Relaxed surfaces of Ni3Si (Pm-3m)

Miller indices refer to the conventional cell with roughly a = 3.5 Å. A slab's termination, or an adsorbate's site, needn't be the most stable one. Unless it was free, the lattice is the bulk crystal's, which may come from another functional.

A (111) slab (21 Ni and 7 Si atoms), relaxed in r2SCAN:
28
Lattice="4.8995 0 0 2.4498 4.2431 0 0 0 25.9814" pbc="T T F"
Ni 1.236 0.714 7.01
Ni 3.663 0.714 7.01
Ni 2.45 2.816 7.01
Si 4.9 2.829 7.001
Si 2.45 1.414 8.973
Ni 4.9 1.411 8.994
Ni 3.671 3.538 8.994
Ni 6.128 3.538 8.994
Si 0 0 10.993
Ni 2.45 0.001 10.988
Ni 1.226 2.121 10.988
Ni 3.673 2.121 10.988
Ni 1.225 0.707 12.991
Ni 3.675 0.707 12.991
Ni 2.45 2.829 12.991
Si 4.9 2.829 12.991
Si 2.45 1.414 14.988
Ni 4.9 1.413 14.993
Ni 3.673 3.537 14.993
Ni 6.126 3.537 14.993
Si 0 0 17.009
Ni 2.45 0.004 16.987
Ni 1.228 2.12 16.987
Ni 3.671 2.12 16.987
Ni 1.214 0.701 18.971
Ni 3.686 0.701 18.971
Ni 2.45 2.842 18.971
Si 4.9 2.829 18.98

A (221) slab (54 Ni and 18 Si atoms), relaxed in r2SCAN:
72
Lattice="4.8995 0 0 0 14.6986 0 0 0 24.3735" pbc="T T F"
Ni 1.256 1.139 7.136
Ni 3.644 1.139 7.136
Ni 2.45 6.467 7.614
Si 2.45 13.824 7.634
Ni 0 13.851 7.628
Si 0 6.375 7.703
Ni 1.237 4.446 8.155
Ni 3.663 4.446 8.155
Ni 1.208 11.855 8.178
Ni 3.691 11.855 8.178
Si 2.45 2.47 8.69
Si 0 9.847 8.73
Ni 2.45 9.797 8.72
Ni 0 2.437 8.756
Ni 1.204 7.785 9.184
Ni 3.696 7.785 9.184
Ni 1.226 0.404 9.36
Ni 3.674 0.404 9.36
Si 2.45 5.716 9.837
Ni 0 5.686 9.902
Si 0 13.071 9.895
Ni 2.45 13.057 9.919
Ni 1.226 3.669 10.476
Ni 3.673 3.669 10.476
Ni 1.229 11.025 10.455
Ni 3.671 11.025 10.455
Ni 0 8.975 10.985
Si 2.45 8.966 10.976
Si 0 1.65 11.067
Ni 2.45 1.651 11.061
Ni 1.23 6.944 11.561
Ni 3.67 6.944 11.561
Ni 1.224 14.307 11.641
Ni 3.676 14.307 11.641
Si 0 4.9 12.187
Ni 2.45 4.9 12.187
Ni 0 12.249 12.187
Si 2.45 12.249 12.187
Ni 1.224 10.191 12.733
Ni 3.676 10.191 12.733
Ni 1.23 2.856 12.813
Ni 3.67 2.856 12.813
Si 0 8.149 13.306
Ni 2.45 8.148 13.313
Ni 0 0.824 13.389
Si 2.45 0.833 13.397
Ni 1.226 6.13 13.898
Ni 3.673 6.13 13.898
Ni 1.229 13.472 13.919
Ni 3.671 13.472 13.919
Ni 0 4.113 14.471
Si 2.45 4.083 14.536
Si 0 11.427 14.478
Ni 2.45 11.44 14.455
Ni 1.226 9.396 15.014
Ni 3.674 9.396 15.014
Ni 1.204 2.014 15.189
Ni 3.696 2.014 15.189
Ni 0 7.363 15.618
Si 0 14.651 15.644
Ni 2.45 0.003 15.654
Si 2.45 7.33 15.684
Ni 1.237 5.353 16.218
Ni 3.663 5.353 16.218
Ni 1.208 12.642 16.195
Ni 3.691 12.642 16.195
Si 0 3.424 16.67
Ni 0 10.646 16.746
Si 2.45 10.674 16.739
Ni 2.45 3.332 16.76
Ni 1.256 8.66 17.238
Ni 3.644 8.66 17.238

A (211) slab (48 Ni and 16 Si atoms), relaxed in r2SCAN:
64
Lattice="4.8995 0 0 0 12.0014 0 0 0 25.295" pbc="T T F"
Ni 0 9.92 7.13
Si 2.45 10.27 7.142
Ni 1.212 0.073 7.728
Ni 3.688 0.073 7.728
Ni 1.234 6.151 7.89
Ni 3.666 6.151 7.89
Ni 2.45 8.242 8.137
Si 0 2.054 8.44
Si 0 8.007 8.382
Ni 2.45 1.969 8.467
Ni 1.206 3.974 9.045
Ni 3.694 3.974 9.045
Ni 1.213 10.077 9.191
Ni 3.686 10.077 9.191
Si 2.45 0.041 9.826
Ni 0 0.091 9.82
Si 2.45 5.966 9.82
Ni 0 5.906 9.901
Ni 1.238 7.962 10.404
Ni 3.662 7.962 10.404
Ni 1.226 2.054 10.6
Ni 3.674 2.054 10.6
Si 0 3.999 11.226
Ni 2.45 4.071 11.182
Ni 2.45 9.937 11.272
Si 0 10.008 11.259
Ni 1.231 11.982 11.908
Ni 3.668 11.982 11.908
Ni 1.227 6.039 11.988
Ni 3.672 6.039 11.988
Si 2.45 7.997 12.618
Ni 0 8.065 12.558
Ni 0 1.937 12.737
Si 2.45 2.004 12.677
Ni 1.227 3.963 13.307
Ni 3.672 3.963 13.307
Ni 1.231 10.021 13.387
Ni 3.668 10.021 13.387
Ni 2.45 0.064 14.023
Si 0 11.994 14.036
Ni 2.45 5.93 14.113
Si 0 6.002 14.069
Ni 1.226 7.948 14.695
Ni 3.674 7.948 14.695
Ni 1.238 2.039 14.891
Ni 3.662 2.039 14.891
Ni 0 4.095 15.394
Si 2.45 4.036 15.475
Ni 0 9.91 15.475
Si 2.45 9.96 15.469
Ni 1.213 11.925 16.104
Ni 3.686 11.925 16.104
Ni 1.206 6.028 16.25
Ni 3.694 6.028 16.25
Ni 2.45 8.033 16.828
Si 0 1.994 16.913
Si 0 7.947 16.855
Ni 2.45 1.759 17.158
Ni 1.234 3.85 17.405
Ni 3.666 3.85 17.405
Ni 1.212 9.929 17.567
Ni 3.688 9.929 17.567
Ni 0 0.082 18.165
Si 2.45 11.733 18.153

A (110) slab (36 Ni and 12 Si atoms), relaxed in r2SCAN:
48
Lattice="4.8995 0 0 0 6.929 0 0 0 28.6786" pbc="T T F"
Ni 0 0 7.061
Si 2.45 0 7.193
Ni 1.215 1.713 8.234
Ni 3.685 1.713 8.234
Ni 1.215 5.216 8.234
Ni 3.685 5.216 8.234
Si 0 3.464 9.339
Si 0 0 9.437
Ni 2.45 3.464 9.404
Ni 2.45 0 9.53
Ni 1.223 1.754 10.667
Ni 3.676 1.754 10.667
Ni 1.223 5.175 10.667
Ni 3.676 5.175 10.667
Ni 0 0 11.865
Si 2.45 0 11.929
Ni 0 3.464 11.894
Si 2.45 3.464 11.871
Ni 1.223 1.73 13.114
Ni 3.676 1.73 13.114
Ni 1.223 5.199 13.114
Ni 3.676 5.199 13.114
Si 0 0 14.332
Si 0 3.464 14.346
Ni 2.45 3.464 14.324
Ni 2.45 0 14.355
Ni 1.223 1.735 15.564
Ni 3.676 1.735 15.564
Ni 1.223 5.194 15.564
Ni 3.676 5.194 15.564
Si 2.45 3.464 16.75
Ni 0 0 16.785
Si 2.45 0 16.808
Ni 0 3.464 16.814
Ni 1.223 1.71 18.012
Ni 3.676 1.71 18.012
Ni 1.223 5.219 18.012
Ni 3.676 5.219 18.012
Ni 2.45 3.464 19.148
Si 0 3.464 19.242
Si 0 0 19.34
Ni 2.45 0 19.274
Ni 1.215 1.751 20.444
Ni 3.685 1.751 20.444
Ni 1.215 5.178 20.444
Ni 3.685 5.178 20.444
Si 2.45 3.464 21.485
Ni 0 3.464 21.618
